Relaxed crystal structures

AsSCl (P21/c), relaxed in rev-vdW-DF2:
{"group": "P2_1/c", "cell": {"a": 8.183, "b": 3.921, "c": 11.758, "beta": 130.35}, "sites": [["As", "4e", 0.2296, 0.3465, 0.368], ["S", "4e", 0.088, 0.5571, 0.6804], ["Cl", "4e", 0.3529, 0.4989, 0.073]]}

Ca3AsCl3 (Pm-3m), relaxed in rev-vdW-DF2:
{"group": "Pm-3m", "cell": {"a": 5.71}, "sites": [["As", "1a", 0, 0, 0], ["Ca", "3d", 0.5, 0, 0], ["Cl", "3c", 0, 0.5, 0.5]]}

ScSCl (Pmmn), relaxed in rev-vdW-DF2:
{"group": "Pmmn", "origin": 2, "cell": {"a": 3.668, "b": 5.091, "c": 7.372}, "sites": [["Sc", "2b", 0.25, 0.75, 0.1402], ["S", "2a", 0.25, 0.25, 0.1048], ["Cl", "2a", 0.25, 0.25, 0.6292]]}

KAsS2 (Cc), relaxed in rev-vdW-DF2:
{"group": "Cc", "cell": {"a": 14.436, "b": 6.23, "c": 6.038, "beta": 122.85}, "sites": [["As", "4a", 0, 0.2023, 0], ["S", "4a", -0.0381, 0.1517, 0.3333], ["S", "4a", 0.1783, 0.2329, 0.2092], ["K", "4a", 0.2283, 0.2634, 0.7728]]}

NaAsS2 (Cc), relaxed in rev-vdW-DF2:
{"group": "Cc", "cell": {"a": 12.554, "b": 5.707, "c": 5.619, "beta": 113.14}, "sites": [["As", "4a", 0, 0.2142, 0], ["S", "4a", -0.0373, 0.1854, 0.3829], ["S", "4a", 0.1899, 0.2359, 0.1478], ["Na", "4a", 0.2146, 0.263, 0.6701]]}

Na2AsS2Cl (Pc), relaxed in rev-vdW-DF2:
{"group": "Pc", "cell": {"a": 9.108, "b": 5.641, "c": 5.585, "beta": 105.78}, "sites": [["As", "2a", 0, 0.2157, 0], ["S", "2a", -0.0482, 0.1889, 0.3969], ["S", "2a", 0.2507, 0.2391, 0.0915], ["Na", "2a", 0.2845, 0.2601, 0.607], ["Na", "2a", 0.6199, 0.2426, 0.2697], ["Cl", "2a", 0.5964, 0.2579, 0.7584]]}

KAsS2 (C2/c), relaxed in rev-vdW-DF2:
{"group": "C2/c", "cell": {"a": 8.347, "b": 9.312, "c": 6.562, "beta": 119.61}, "sites": [["K", "4e", 0, 0.1492, 0.25], ["As", "4e", 0, 0.5739, 0.25], ["S", "8f", 0.2013, 0.4261, 0.2129]]}

KAsS2 (Pc), relaxed in rev-vdW-DF2:
{"group": "Pc", "cell": {"a": 6.134, "b": 6.205, "c": 6.041, "beta": 96.37}, "sites": [["As", "2a", 0, 0.2036, 0], ["S", "2a", -0.0668, 0.1545, 0.3773], ["S", "2a", 0.3539, 0.2407, 0.0114], ["K", "2a", 0.4551, 0.2548, 0.5224]]}

BiSCl (Pnma), relaxed in optB88-vdW:
{"group": "Pnma", "cell": {"a": 7.861, "b": 4.022, "c": 9.954}, "sites": [["Bi", "4c", 0.1409, 0.25, 0.1343], ["S", "4c", 0.8212, 0.25, 0.0499], ["Cl", "4c", 0.5169, 0.25, 0.8106]]}

RbAsS2 (Cc), relaxed in rev-vdW-DF2:
{"group": "Cc", "cell": {"a": 15.124, "b": 6.452, "c": 6.228, "beta": 125.12}, "sites": [["As", "4a", 0, 0.196, 0], ["S", "4a", -0.0408, 0.139, 0.3111], ["S", "4a", 0.1738, 0.2277, 0.2201], ["Rb", "4a", 0.2364, 0.2675, 0.8051]]}

RbAsS2 (Cc), relaxed in r2SCAN:
{"group": "Cc", "cell": {"a": 15.181, "b": 6.608, "c": 6.253, "beta": 124.49}, "sites": [["As", "4a", 0, 0.1909, 0], ["S", "4a", -0.0431, 0.1281, 0.2996], ["S", "4a", 0.1706, 0.2206, 0.2142], ["Rb", "4a", 0.2338, 0.2718, 0.7985]]}
